Relaxed structures from a DFT study of Ta on Al's site in GaAl7N8 (Cm)

They can include metastable forms and reference structures, such as a clean host or a free molecule. Learned potentials proposed many of the starting structures, and made any amorphous part.

A periodic cell (Al27Ga4N32Ta, net moment 2 μB), relaxed in HSE06:
64
Lattice="-5.0094 -6.2314 -5.3961 5.0094 -6.2314 5.3961 -5.0098 -6.2314 5.3975" pbc="T T T"
Al -5.029 -7.846 -2.687
N -4.384 -9.38 -1.842
Al -2.493 -9.356 -1.813
Al -2.496 -6.288 -1.769
Al -2.454 -3.058 -1.763
N -4.378 -6.422 -1.684
N -6.947 -9.333 -0.016
Ga -5.003 -9.346 -0.01
N -1.919 -9.346 -0.009
N -1.939 -6.236 0.02
Ga 0.003 -6.229 0.008
N -1.885 -3.112 0.028
Al 0.014 -3.117 0.016
Al -5.03 -6.272 0.054
Al -7.483 -10.909 0.84
N -4.418 -10.933 0.927
Al -2.508 -10.901 0.916
N -4.39 -7.787 0.945
Al -2.504 -7.799 0.912
N 0.604 -7.832 0.924
Al -2.508 -4.671 0.9
N 0.614 -4.645 0.925
N 0.603 -1.573 0.926
N -6.897 -14.029 2.694
Al -5.004 -14.005 2.696
N -1.91 -14.023 2.703
N -7.011 -10.905 2.704
Al -5.037 -10.907 2.705
N -1.923 -10.903 2.7
Ta 0.292 -10.898 2.702
Al -5.001 -7.798 2.702
N -1.907 -7.796 2.705
Al -0.018 -7.735 2.704
N -1.912 -4.67 2.699
Al -0.011 -4.672 2.695
N -4.384 -6.242 3.531
N -4.418 -15.564 3.559
Al -2.521 -15.575 3.586
N -4.405 -12.456 3.569
Al -2.489 -12.452 3.594
N -4.439 -9.353 3.607
Al -2.515 -9.36 3.59
Al -2.494 -6.235 3.589
N 0.592 -6.199 3.589
Al 2.491 -6.222 3.581
N 0.68 -9.157 3.67
Al -5.031 -15.552 5.339
N -1.92 -12.469 5.408
N -1.975 -9.341 5.402
Ga -0.034 -9.314 5.445
N -1.886 -6.245 5.384
Al 0.015 -6.23 5.39
N 3.035 -6.231 5.385
N -4.351 -17.102 6.096
Al -2.509 -14.028 6.304
Al -2.505 -10.909 6.303
N 0.603 -10.936 6.3
Al -2.511 -7.774 6.305
Al 2.504 -7.786 6.308
N 0.617 -7.737 6.333
N -1.884 -14.001 8.091
N -1.891 -10.909 8.092
Al 0.005 -10.907 8.089
Ga -0.034 -12.487 10.737

A periodic cell (Al27Ga4N32Ta, charge -1, net moment 3 μB), relaxed in HSE06:
64
Lattice="-5.0094 -6.2314 -5.3961 5.0094 -6.2314 5.3961 -5.0098 -6.2314 5.3975" pbc="T T T"
Al -5.031 -7.761 -2.7
N -4.4 -9.361 -1.869
Al -2.515 -9.35 -1.825
Al -2.514 -6.256 -1.776
Al -2.477 -3.115 -1.774
N -4.383 -6.339 -1.684
N -6.905 -9.319 -0.026
Ga -4.97 -9.332 -0.025
N -1.942 -9.34 -0.03
Al -5.016 -6.254 0.038
N -1.951 -6.237 0.025
Ga -0.011 -6.235 0.016
N -1.9 -3.131 0.029
Al -0.003 -3.134 0.02
Al -7.347 -10.913 0.843
N -4.416 -10.944 0.903
Al -2.478 -10.915 0.927
Al -2.511 -7.804 0.915
N 0.616 -7.82 0.915
Al -2.515 -4.681 0.918
N 0.613 -4.654 0.925
N 0.628 -1.624 0.917
N -4.392 -7.774 0.958
Ta 0.057 -10.932 2.387
N -6.916 -14.022 2.697
Al -5.025 -14.019 2.695
N -1.927 -14.035 2.704
N -6.925 -10.92 2.7
Al -4.981 -10.916 2.705
Al -5.022 -7.802 2.715
N -1.925 -7.803 2.712
Al -0.023 -7.831 2.699
N -1.921 -4.682 2.712
Al -0.017 -4.682 2.696
N -2.09 -10.913 2.767
N -4.431 -15.564 3.567
Al -2.524 -15.583 3.595
N -4.424 -12.485 3.58
Al -2.521 -12.485 3.618
N -4.457 -9.347 3.622
Al -2.548 -9.348 3.617
N 0.665 -9.281 3.648
N -4.407 -6.252 3.565
Al -2.507 -6.244 3.606
N 0.577 -6.239 3.561
Al 2.469 -6.248 3.565
Al -5.041 -15.542 5.357
N -1.914 -12.477 5.417
N -1.96 -9.354 5.411
Ga -0.011 -9.358 5.419
N -1.853 -6.271 5.378
Al 0.042 -6.256 5.372
N 2.991 -6.263 5.359
Ga 4.955 -6.273 5.412
N -4.173 -17.066 6.019
Al -2.498 -14.035 6.303
Al -2.504 -10.919 6.302
N 0.605 -10.949 6.34
Al -2.496 -7.788 6.303
N 0.608 -7.762 6.334
Al 2.488 -7.805 6.308
N -1.904 -14.032 8.094
N -1.908 -10.918 8.098
Al -0.006 -10.916 8.116

A periodic cell (Al27Ga4N32Ta, charge -2, net moment 2 μB), relaxed in HSE06:
64
Lattice="-5.0094 -6.2314 -5.3961 5.0094 -6.2314 5.3961 -5.0098 -6.2314 5.3975" pbc="T T T"
Al -5.03 -7.743 -2.742
N -4.401 -9.351 -1.889
Al -2.524 -9.352 -1.84
Al -2.509 -6.248 -1.784
Al -2.481 -3.13 -1.786
N -4.386 -6.32 -1.706
N -6.826 -9.287 -0.051
Ga -4.914 -9.313 -0.032
N -1.962 -9.328 -0.047
Al -0.034 -9.305 -0.012
Al -5.014 -6.25 0.029
N -1.959 -6.243 0.023
Ga -0.017 -6.227 0.002
N -1.911 -3.163 0.027
Al -0.01 -3.143 0.005
Ga -0.193 -12.477 0.181
Al -2.403 -10.972 0.899
Al -7.216 -10.878 0.877
N -4.4 -10.938 0.896
Al -2.515 -7.803 0.924
N 0.612 -7.782 0.9
Al -2.532 -4.698 0.925
N 0.6 -4.659 0.914
N 0.64 -1.68 0.9
N -4.387 -7.751 0.979
Ta 0.067 -10.934 2.287
N -6.922 -14.02 2.696
Al -5.037 -14.029 2.704
N -1.934 -14.049 2.689
N -6.841 -10.929 2.739
Al -4.924 -10.919 2.705
Al -5.021 -7.775 2.749
N -1.942 -7.794 2.723
Al -0.036 -7.843 2.683
N -1.941 -4.684 2.717
Al -0.036 -4.674 2.684
N -2.096 -10.915 2.764
Al 2.422 -6.276 3.519
N 0.534 -6.238 3.519
N -4.443 -15.568 3.584
Al -2.528 -15.586 3.61
N -4.407 -12.499 3.576
Al -2.509 -12.493 3.607
Al -2.544 -9.352 3.612
N -4.446 -9.34 3.616
Al -2.533 -6.235 3.649
N 0.666 -9.273 3.65
N -4.444 -6.233 3.666
N 2.801 -6.358 5.295
N -1.911 -12.476 5.41
N -1.962 -9.36 5.405
Ga -0.023 -9.379 5.407
N -1.82 -6.265 5.393
Al 0.097 -6.269 5.362
N -3.968 -16.838 6.121
Al -2.499 -14.049 6.285
Al -2.516 -10.918 6.292
Al 2.438 -7.852 6.3
Al -2.501 -7.784 6.293
N 0.567 -7.8 6.35
N 0.59 -10.959 6.359
N -1.904 -14.049 8.069
N -1.922 -10.928 8.087
Al -0.018 -10.929 8.15

A periodic cell (Al27Ga4N32Ta, charge -4), relaxed in HSE06:
64
Lattice="-5.0094 -6.2314 -5.3961 5.0094 -6.2314 5.3961 -5.0098 -6.2314 5.3975" pbc="T T T"
Al -5.039 -7.833 -2.717
N -4.383 -9.409 -1.915
Al -2.522 -9.348 -1.858
Al -2.635 -6.205 -1.92
Al -2.512 -3.169 -1.866
Al -7.513 -9.404 -1.797
N -4.508 -6.404 -1.683
N -6.77 -9.422 -0.121
N -2.034 -9.262 -0.083
N -2.057 -6.2 -0.064
Ga -0.116 -6.134 -0.086
Ga -4.891 -9.374 -0.036
N -1.933 -3.158 -0.013
Al -0.032 -3.142 -0.026
Ga 0.026 -12.38 0.156
Al -0.106 -9.305 0.158
N -4.291 -10.962 0.888
Al -2.29 -10.906 0.892
Al -2.53 -7.76 0.884
N 0.449 -7.594 0.864
Al -2.571 -4.687 0.874
N 0.582 -4.635 0.895
N 0.582 -1.704 0.908
Al -7.372 -10.984 0.989
N -4.4 -7.783 0.98
Ta 0.244 -10.857 2.267
N -1.93 -14.093 2.677
N -6.915 -14.029 2.677
Al -4.833 -10.933 2.686
Al -0.029 -7.851 2.66
Al -5.019 -7.81 2.738
N -1.938 -7.812 2.697
N -1.931 -4.721 2.659
Al -0.024 -4.718 2.663
Al -5.02 -14.045 2.752
N -2.009 -10.978 2.772
N -6.676 -10.938 2.79
N -4.354 -12.512 3.56
Al -2.461 -12.537 3.636
Al -2.481 -9.388 3.599
N -4.377 -9.345 3.613
N -4.393 -6.258 3.617
Al -2.495 -6.264 3.609
N 0.575 -6.255 3.555
Al 2.472 -6.292 3.566
N -4.431 -15.611 3.681
N 0.617 -9.263 3.739
N 2.962 -6.325 5.342
Al -0.075 -12.535 5.449
N -1.99 -9.377 5.43
N -1.805 -6.289 5.358
Al 0.096 -6.263 5.388
N -1.966 -12.563 5.46
Ga -0.055 -9.367 5.472
Al -2.662 -14.272 6.309
Al -2.539 -10.974 6.295
Al -2.557 -7.762 6.301
Al 2.486 -7.836 6.281
N 0.551 -10.975 6.379
N 0.6 -7.792 6.385
N -3.642 -15.921 6.752
N -1.9 -14.054 8.084
N -1.916 -10.942 8.098
Al -0.019 -10.939 8.178

A periodic cell (Al27Ga4N32Ta, charge -3, net moment 1 μB), relaxed in HSE06:
64
Lattice="-5.0094 -6.2314 -5.3961 5.0094 -6.2314 5.3961 -5.0098 -6.2314 5.3975" pbc="T T T"
Al -5.016 -7.822 -2.727
N -4.371 -9.39 -1.903
Al -7.501 -9.388 -1.808
Al -2.508 -9.367 -1.847
Al -2.558 -6.266 -1.831
Al -2.53 -3.164 -1.849
N -4.446 -6.353 -1.724
N -6.763 -9.399 -0.125
N -2.005 -9.283 -0.062
Ga -0.086 -6.137 -0.056
Ga -4.885 -9.361 -0.035
N -2.028 -6.215 -0.025
N -1.93 -3.165 -0.012
Al -0.029 -3.145 -0.022
Al -0.075 -9.304 0.112
Ga 0.017 -12.385 0.156
N -4.322 -10.96 0.9
Al -7.354 -10.931 0.923
Al -2.332 -10.929 0.881
Al -2.517 -7.775 0.908
N 0.451 -7.612 0.885
Al -2.563 -4.688 0.889
N 0.594 -4.633 0.905
N 0.594 -1.703 0.901
N -4.391 -7.772 0.968
Ta 0.181 -10.869 2.298
N -1.913 -14.071 2.675
N -6.907 -14.042 2.684
Al -5.011 -14.046 2.744
Al -4.909 -10.94 2.683
Al -5.026 -7.807 2.728
N -1.938 -7.815 2.715
Al -0.031 -7.817 2.687
N -1.925 -4.715 2.669
Al -0.017 -4.701 2.673
N -6.788 -10.978 2.763
N -1.989 -10.96 2.752
N -4.374 -12.498 3.561
Al -2.479 -12.523 3.626
N -4.412 -9.364 3.598
Al -2.507 -9.388 3.603
N -4.399 -6.26 3.619
Al -2.504 -6.26 3.613
Al 2.474 -6.296 3.565
N 0.572 -6.236 3.571
N -4.419 -15.606 3.665
N 0.615 -9.24 3.731
N 2.967 -6.33 5.342
N -1.954 -12.562 5.439
Al -0.056 -12.519 5.432
N -1.987 -9.384 5.423
N -1.835 -6.28 5.378
Al 0.08 -6.262 5.394
Ga -0.05 -9.365 5.464
Al -2.667 -14.277 6.311
Al -2.528 -10.977 6.295
Al -2.544 -7.792 6.297
Al 2.487 -7.839 6.279
N 0.559 -10.97 6.37
N 0.598 -7.789 6.38
N -3.684 -15.976 6.703
N -1.908 -14.067 8.078
N -1.909 -10.95 8.097
Al -0.012 -10.943 8.168

A periodic cell (Al27Ga4N32Ta, charge -1, net moment 1 μB), relaxed in HSE06:
64
Lattice="-5.0094 -6.2314 -5.3961 5.0094 -6.2314 5.3961 -5.0098 -6.2314 5.3975" pbc="T T T"
Al -5.013 -7.761 -2.766
N -4.385 -9.342 -1.864
Al -7.518 -9.351 -1.812
Al -2.502 -9.365 -1.818
Al -2.474 -6.261 -1.783
Al -2.503 -3.123 -1.797
N -4.361 -6.314 -1.706
N -6.866 -9.295 -0.053
N -1.896 -9.374 0.001
Ga -4.952 -9.317 -0.026
Al -5.004 -6.25 0.05
N -1.953 -6.255 0.019
Ga -0.012 -6.216 0.001
N -1.914 -3.166 0.009
Al -0.01 -3.168 -0.01
Ga -0.165 -12.519 0.231
Al -2.493 -10.994 0.866
Al -7.321 -10.865 0.868
N -4.415 -10.936 0.896
Al -2.501 -7.814 0.929
N 0.607 -7.766 0.912
Al -2.523 -4.7 0.919
N 0.609 -4.666 0.916
N 0.662 -1.737 0.894
N -4.381 -7.762 0.972
Ta 0.02 -11.058 2.389
N -6.907 -14.034 2.706
Al -5.022 -14.019 2.686
N -1.923 -14.042 2.676
N -6.889 -10.929 2.718
Al -4.977 -10.912 2.691
N -2.03 -10.894 2.712
N -1.926 -7.795 2.723
Al -0.019 -7.793 2.704
N -1.928 -4.686 2.711
Al -0.023 -4.662 2.688
Al -5.019 -7.774 2.753
Al 2.439 -6.269 3.528
N 0.545 -6.217 3.542
N -4.418 -15.559 3.559
N -4.403 -12.477 3.563
Al -2.516 -12.496 3.591
N -4.44 -9.356 3.598
Al -2.543 -9.339 3.616
N 0.64 -9.269 3.629
Al -2.535 -6.234 3.643
N -4.441 -6.232 3.684
Al -4.998 -15.472 5.328
N 2.846 -6.343 5.301
N -1.903 -12.47 5.389
N -1.948 -9.369 5.395
Ga -0.014 -9.373 5.405
Al 0.051 -6.258 5.366
N -1.864 -6.248 5.406
N -4.092 -16.76 6.221
Al -2.501 -14.037 6.284
Al -2.509 -10.916 6.295
Al -2.494 -7.805 6.295
N 0.57 -7.785 6.331
Al 2.445 -7.85 6.283
N 0.598 -10.956 6.357
N -1.905 -14.044 8.066
N -1.912 -10.927 8.09
Al -0.01 -10.933 8.15

A periodic cell (Al27Ga4N32Ta, charge +2), relaxed in DD-RSH-CAM:
64
Lattice="-5.0094 -6.2314 -5.3961 5.0094 -6.2314 5.3961 -5.0098 -6.2314 5.3975" pbc="T T T"
Al -5.02 -7.861 -2.712
Al -7.521 -9.355 -1.811
N -4.378 -9.358 -1.832
Al -2.485 -9.354 -1.813
N -4.397 -6.279 -1.775
Al -2.437 -6.264 -1.784
Al -2.413 -3.085 -1.781
N -6.965 -9.342 -0.008
Ga -5.013 -9.343 -0.007
N -1.902 -9.349 -0.001
N -1.952 -6.235 0.008
Ga -0.001 -6.22 0.01
N -1.9 -3.112 0.012
Al 0.007 -3.126 0.014
Al -5.019 -6.252 0.072
Al -2.541 -10.9 0.844
Al -7.439 -10.908 0.87
N -4.412 -10.935 0.924
N 0.629 -10.874 0.862
N -4.391 -7.773 0.926
Al -2.502 -7.794 0.907
N 0.611 -7.824 0.922
Al -2.496 -4.671 0.909
N 0.615 -4.643 0.926
N 0.612 -1.584 0.922
N -6.902 -14.023 2.698
Al -5.003 -14.016 2.695
N -1.896 -14.02 2.703
N -6.956 -10.909 2.703
Al -5.014 -10.907 2.701
N -1.895 -10.898 2.7
Ta 0.051 -10.898 2.698
Al -5.005 -7.788 2.693
N -1.897 -7.796 2.703
Al -0.011 -7.722 2.683
N -1.896 -4.669 2.699
Al 0.002 -4.671 2.701
N -4.379 -6.233 3.544
N -4.413 -15.575 3.579
N -4.399 -12.459 3.562
Al -2.525 -12.513 3.627
N -4.434 -9.349 3.6
Al -2.552 -9.294 3.623
N 0.643 -9.295 3.587
Al -2.484 -6.222 3.589
N 0.596 -6.221 3.6
Al 2.496 -6.223 3.58
Al -5.018 -15.527 5.344
Ga -5.033 -6.292 5.335
N -1.903 -12.465 5.4
N -1.96 -9.346 5.396
N -1.902 -6.237 5.393
Al 0.005 -6.233 5.393
N 3.052 -6.229 5.392
Ga -0.025 -9.329 5.476
Al -2.503 -14.025 6.306
Al -2.508 -10.909 6.309
N 0.613 -10.936 6.309
Al -2.503 -7.78 6.305
Al 2.507 -7.79 6.303
N 0.618 -7.747 6.32
N -1.894 -14.01 8.097
N -1.893 -10.909 8.094
Al 0.002 -10.907 8.096

A periodic cell (Al27Ga4N32Ta, charge +1, net moment 1 μB), relaxed in DD-RSH-CAM:
64
Lattice="-5.0094 -6.2314 -5.3961 5.0094 -6.2314 5.3961 -5.0098 -6.2314 5.3975" pbc="T T T"
Al -5.02 -7.842 -2.696
N -4.379 -9.368 -1.84
Al -2.486 -9.357 -1.813
N -4.372 -6.339 -1.753
Al -2.468 -6.281 -1.775
Al -2.429 -3.068 -1.769
N -6.957 -9.339 -0.013
Ga -5.006 -9.345 -0.012
N -1.904 -9.35 -0.006
Al -5.015 -6.262 0.037
N -1.943 -6.236 0.015
Ga 0.003 -6.232 0.009
N -1.895 -3.111 0.021
Al 0.01 -3.125 0.017
Al -7.456 -10.91 0.849
N 0.649 -10.908 0.784
N -4.42 -10.935 0.927
Al -2.527 -10.892 0.889
N -4.389 -7.777 0.929
Al -2.5 -7.798 0.908
N 0.611 -7.841 0.927
Al -2.501 -4.673 0.907
N 0.615 -4.649 0.925
N 0.607 -1.587 0.924
N -6.896 -14.03 2.695
Al -5.001 -14.012 2.702
N -1.901 -14.016 2.704
N -6.996 -10.907 2.703
Al -5.028 -10.91 2.704
N -1.925 -10.885 2.702
Ta 0.153 -10.84 2.693
Al -5.005 -7.792 2.69
N -1.901 -7.793 2.704
Al -0.014 -7.723 2.694
N -1.902 -4.668 2.7
Al -0.002 -4.669 2.698
N -4.382 -6.243 3.532
N -4.413 -15.576 3.572
Al -2.513 -15.577 3.583
N -4.401 -12.459 3.567
Al -2.5 -12.467 3.607
N -4.445 -9.351 3.602
Al -2.545 -9.325 3.602
Al -2.49 -6.229 3.588
N 0.594 -6.21 3.597
Al 2.493 -6.219 3.584
N 0.652 -9.223 3.652
Al -5.017 -15.557 5.346
Ga -5.041 -6.287 5.332
N -1.907 -12.467 5.401
N -1.973 -9.345 5.399
N -1.893 -6.244 5.387
Al 0.011 -6.232 5.395
N 3.038 -6.228 5.392
Ga -0.033 -9.322 5.48
Al -2.503 -14.026 6.302
Al -2.506 -10.911 6.305
N 0.61 -10.942 6.304
Al -2.509 -7.782 6.305
Al 2.505 -7.785 6.31
N 0.618 -7.739 6.334
N -1.893 -14.005 8.094
N -1.891 -10.911 8.092
Al 0.005 -10.913 8.09

A periodic cell (Al27Ga4N32Ta, net moment 2 μB), relaxed in DD-RSH-CAM:
64
Lattice="-5.0094 -6.2314 -5.3961 5.0094 -6.2314 5.3961 -5.0098 -6.2314 5.3975" pbc="T T T"
Al -5.026 -7.847 -2.686
N -4.382 -9.381 -1.844
Al -2.492 -9.357 -1.814
Al -2.495 -6.29 -1.768
Al -2.453 -3.056 -1.763
N -4.374 -6.423 -1.684
N -6.948 -9.332 -0.017
Ga -5.001 -9.345 -0.011
N -1.919 -9.347 -0.009
N -1.94 -6.236 0.021
Ga 0.004 -6.229 0.009
N -1.886 -3.111 0.028
Al 0.013 -3.116 0.018
Al -5.026 -6.274 0.053
Al -7.483 -10.908 0.837
N -4.421 -10.935 0.926
Al -2.512 -10.902 0.915
N -4.389 -7.786 0.947
Al -2.503 -7.799 0.913
N 0.605 -7.834 0.925
Al -2.507 -4.672 0.901
N 0.615 -4.643 0.926
N 0.604 -1.575 0.928
N -6.897 -14.03 2.694
Al -5.004 -14.006 2.696
N -1.908 -14.023 2.703
N -7.013 -10.906 2.704
Al -5.034 -10.908 2.705
N -1.943 -10.903 2.701
Ta 0.278 -10.897 2.701
Al -5.002 -7.796 2.701
N -1.905 -7.797 2.705
Al -0.015 -7.736 2.706
N -1.91 -4.669 2.699
Al -0.009 -4.671 2.695
N -4.382 -6.242 3.527
N -4.418 -15.564 3.558
Al -2.52 -15.574 3.585
N -4.407 -12.458 3.568
Al -2.493 -12.453 3.594
N -4.442 -9.351 3.608
Al -2.52 -9.359 3.591
Al -2.493 -6.235 3.588
N 0.592 -6.198 3.589
Al 2.491 -6.221 3.581
N 0.685 -9.156 3.668
Al -5.028 -15.554 5.339
N -1.919 -12.469 5.408
N -1.974 -9.341 5.402
Ga -0.029 -9.312 5.443
N -1.888 -6.245 5.384
Al 0.014 -6.23 5.391
N 3.035 -6.231 5.385
N -4.346 -17.1 6.096
Al -2.509 -14.028 6.304
Al -2.505 -10.908 6.303
N 0.604 -10.938 6.3
Al -2.511 -7.776 6.305
Al 2.504 -7.784 6.309
N 0.618 -7.734 6.335
N -1.883 -14 8.09
N -1.89 -10.909 8.091
Al 0.006 -10.908 8.087
Ga -0.03 -12.486 10.736

A periodic cell (Al27Ga4N32Ta, charge -1, net moment 3 μB), relaxed in DD-RSH-CAM:
64
Lattice="-5.0094 -6.2314 -5.3961 5.0094 -6.2314 5.3961 -5.0098 -6.2314 5.3975" pbc="T T T"
Al -5.029 -7.76 -2.701
N -4.399 -9.359 -1.871
Al -2.515 -9.351 -1.827
Al -2.514 -6.258 -1.774
Al -2.476 -3.114 -1.774
N -4.379 -6.354 -1.673
N -6.908 -9.32 -0.027
Ga -4.971 -9.332 -0.027
N -1.941 -9.34 -0.029
Al -5.012 -6.256 0.043
N -1.95 -6.238 0.027
Ga -0.009 -6.236 0.014
N -1.899 -3.133 0.032
Al -0.001 -3.134 0.02
Al -7.356 -10.911 0.843
N -4.417 -10.943 0.902
Al -2.482 -10.917 0.928
Al -2.514 -7.803 0.918
N 0.613 -7.823 0.916
Al -2.518 -4.684 0.92
N 0.61 -4.654 0.925
N 0.627 -1.625 0.916
N -4.394 -7.779 0.962
Ta 0.059 -10.936 2.391
N -6.912 -14.022 2.697
Al -5.021 -14.017 2.692
N -1.925 -14.037 2.705
N -6.923 -10.921 2.7
Al -4.978 -10.919 2.704
Al -5.02 -7.799 2.717
N -1.922 -7.804 2.712
Al -0.02 -7.827 2.702
N -1.917 -4.681 2.712
Al -0.014 -4.678 2.696
N -2.101 -10.912 2.765
N -4.432 -15.564 3.564
Al -2.525 -15.583 3.594
N -4.423 -12.487 3.579
Al -2.519 -12.484 3.616
N -4.459 -9.347 3.621
Al -2.55 -9.349 3.616
N 0.671 -9.269 3.648
N -4.406 -6.252 3.567
Al -2.506 -6.245 3.603
N 0.575 -6.235 3.563
Al 2.468 -6.246 3.565
Al -5.037 -15.542 5.352
N -1.914 -12.478 5.419
N -1.96 -9.354 5.41
Ga -0.009 -9.356 5.416
N -1.857 -6.27 5.378
Al 0.039 -6.254 5.374
N 2.993 -6.261 5.358
Ga 4.958 -6.271 5.411
N -4.179 -17.065 6.013
Al -2.502 -14.037 6.304
Al -2.507 -10.916 6.3
N 0.602 -10.948 6.341
Al -2.499 -7.791 6.303
N 0.608 -7.759 6.333
Al 2.489 -7.802 6.309
N -1.902 -14.03 8.093
N -1.906 -10.918 8.095
Al -0.005 -10.918 8.115

A periodic cell (Al27Ga4N32Ta, charge -2, net moment 2 μB), relaxed in DD-RSH-CAM:
64
Lattice="-5.0094 -6.2314 -5.3961 5.0094 -6.2314 5.3961 -5.0098 -6.2314 5.3975" pbc="T T T"
Al -5.03 -7.745 -2.74
N -4.399 -9.352 -1.89
Al -2.523 -9.352 -1.839
Al -2.509 -6.25 -1.782
Al -2.48 -3.127 -1.786
N -4.383 -6.329 -1.701
N -6.83 -9.288 -0.05
Ga -4.915 -9.316 -0.032
N -1.96 -9.328 -0.046
Al -0.03 -9.304 -0.015
Al -5.012 -6.252 0.03
N -1.959 -6.243 0.025
Ga -0.015 -6.228 0.003
N -1.911 -3.161 0.028
Al -0.009 -3.142 0.008
Ga -0.187 -12.479 0.172
Al -2.404 -10.973 0.903
Al -7.226 -10.877 0.876
N -4.401 -10.941 0.898
Al -2.516 -7.803 0.924
N 0.612 -7.785 0.903
Al -2.532 -4.698 0.924
N 0.601 -4.657 0.915
N 0.639 -1.679 0.902
N -4.386 -7.753 0.979
Ta 0.067 -10.939 2.286
N -6.92 -14.021 2.696
Al -5.036 -14.029 2.703
N -1.936 -14.048 2.69
N -6.844 -10.929 2.738
Al -4.927 -10.919 2.706
Al -5.021 -7.776 2.746
N -1.94 -7.795 2.722
Al -0.034 -7.838 2.686
N -1.938 -4.684 2.716
Al -0.034 -4.673 2.684
N -2.105 -10.914 2.768
Al 2.421 -6.275 3.523
N 0.535 -6.235 3.522
N -4.442 -15.568 3.581
Al -2.526 -15.586 3.609
N -4.409 -12.5 3.575
Al -2.511 -12.491 3.606
Al -2.547 -9.352 3.613
N -4.449 -9.34 3.618
N 0.67 -9.264 3.649
Al -2.531 -6.235 3.646
N -4.442 -6.234 3.658
N 2.807 -6.357 5.295
N -1.912 -12.477 5.411
N -1.963 -9.359 5.405
Ga -0.02 -9.375 5.406
N -1.825 -6.264 5.392
Al 0.093 -6.268 5.364
N -3.975 -16.842 6.119
Al -2.499 -14.05 6.286
Al -2.516 -10.917 6.292
Al -2.501 -7.786 6.294
Al 2.437 -7.849 6.299
N 0.591 -10.96 6.357
N 0.568 -7.797 6.351
N -1.903 -14.047 8.07
N -1.921 -10.928 8.087
Al -0.018 -10.929 8.146

A periodic cell (Al27Ga4N32Ta, charge -3, net moment 1 μB), relaxed in DD-RSH-CAM:
64
Lattice="-5.0094 -6.2314 -5.3961 5.0094 -6.2314 5.3961 -5.0098 -6.2314 5.3975" pbc="T T T"
Al -5.014 -7.821 -2.725
N -4.369 -9.39 -1.905
Al -7.498 -9.386 -1.809
Al -2.507 -9.366 -1.845
Al -2.556 -6.268 -1.826
Al -2.528 -3.161 -1.847
N -4.442 -6.357 -1.72
N -6.764 -9.395 -0.128
N -2.005 -9.285 -0.059
Ga -0.082 -6.142 -0.052
Ga -4.884 -9.36 -0.036
N -2.026 -6.216 -0.022
N -1.928 -3.165 -0.008
Al -0.027 -3.147 -0.018
Ga 0.008 -12.403 0.149
Al -0.071 -9.301 0.111
N -4.328 -10.962 0.902
Al -7.348 -10.924 0.921
Al -2.34 -10.931 0.884
Al -2.517 -7.776 0.908
N 0.454 -7.617 0.89
Al -2.561 -4.69 0.89
N 0.596 -4.633 0.906
N 0.597 -1.708 0.903
N -4.389 -7.772 0.969
Ta 0.179 -10.865 2.291
N -1.912 -14.069 2.674
N -6.907 -14.043 2.685
Al -5.012 -14.045 2.74
Al -4.913 -10.941 2.685
Al -5.026 -7.808 2.725
N -1.939 -7.814 2.716
Al -0.032 -7.813 2.689
N -1.924 -4.714 2.67
Al -0.015 -4.699 2.673
N -6.792 -10.978 2.764
N -1.998 -10.958 2.752
N -4.376 -12.498 3.56
Al -2.482 -12.521 3.625
N -4.415 -9.364 3.6
Al -2.51 -9.388 3.603
N -4.399 -6.261 3.613
Al -2.504 -6.258 3.612
Al 2.472 -6.296 3.565
N 0.571 -6.233 3.571
N -4.418 -15.604 3.661
N 0.621 -9.233 3.726
N 2.962 -6.33 5.342
N -1.953 -12.557 5.436
Al -0.055 -12.521 5.433
N -1.986 -9.383 5.421
N -1.84 -6.278 5.378
Al 0.076 -6.262 5.393
Ga -0.046 -9.364 5.46
Al -2.667 -14.28 6.314
Al -2.526 -10.975 6.295
Al -2.543 -7.793 6.299
Al 2.484 -7.839 6.28
N 0.563 -10.971 6.369
N 0.597 -7.786 6.38
N -3.681 -15.98 6.696
N -1.907 -14.067 8.08
N -1.909 -10.949 8.098
Al -0.011 -10.942 8.166

A periodic cell (Al27Ga4N32Ta, charge -4), relaxed in DD-RSH-CAM:
64
Lattice="-5.0094 -6.2314 -5.3961 5.0094 -6.2314 5.3961 -5.0098 -6.2314 5.3975" pbc="T T T"
Al -5.034 -7.834 -2.718
N -4.38 -9.41 -1.916
Al -2.522 -9.349 -1.856
Al -2.63 -6.21 -1.915
Al -2.511 -3.164 -1.861
Al -7.51 -9.403 -1.797
N -4.499 -6.408 -1.683
N -6.766 -9.421 -0.123
N -2.037 -9.262 -0.08
N -2.052 -6.201 -0.062
Ga -0.111 -6.137 -0.082
Ga -4.887 -9.372 -0.04
N -1.931 -3.157 -0.006
Al -0.027 -3.143 -0.021
Ga 0.027 -12.384 0.154
Al -0.103 -9.304 0.161
N -4.297 -10.96 0.89
Al -2.293 -10.91 0.896
Al -2.538 -7.758 0.884
N 0.448 -7.594 0.868
Al -2.572 -4.691 0.876
N 0.582 -4.638 0.894
N 0.582 -1.705 0.906
Al -7.369 -10.983 0.986
N -4.406 -7.782 0.978
Ta 0.226 -10.843 2.256
N -1.926 -14.091 2.678
N -6.912 -14.031 2.678
Al -5.018 -14.045 2.749
Al -4.84 -10.937 2.687
Al -0.031 -7.852 2.661
Al -5.018 -7.807 2.734
N -1.939 -7.814 2.696
N -1.927 -4.721 2.659
Al -0.019 -4.715 2.663
N -2.029 -10.975 2.775
N -6.683 -10.937 2.792
N -4.36 -12.513 3.561
Al -2.469 -12.536 3.635
Al -2.489 -9.386 3.605
N -4.386 -9.346 3.611
N -4.39 -6.259 3.613
Al -2.494 -6.265 3.607
N 0.577 -6.254 3.553
Al 2.474 -6.294 3.568
N -4.431 -15.611 3.676
N 0.624 -9.253 3.744
N 2.967 -6.326 5.341
Al -0.073 -12.535 5.445
N -1.989 -9.373 5.433
N -1.798 -6.289 5.355
Al 0.103 -6.264 5.388
N -1.966 -12.56 5.458
Ga -0.054 -9.367 5.469
Al -2.667 -14.282 6.309
Al -2.539 -10.97 6.296
Al -2.558 -7.759 6.302
Al 2.483 -7.831 6.282
N 0.551 -10.974 6.376
N 0.598 -7.794 6.385
N -3.637 -15.93 6.742
N -1.899 -14.055 8.081
N -1.913 -10.943 8.099
Al -0.015 -10.942 8.175
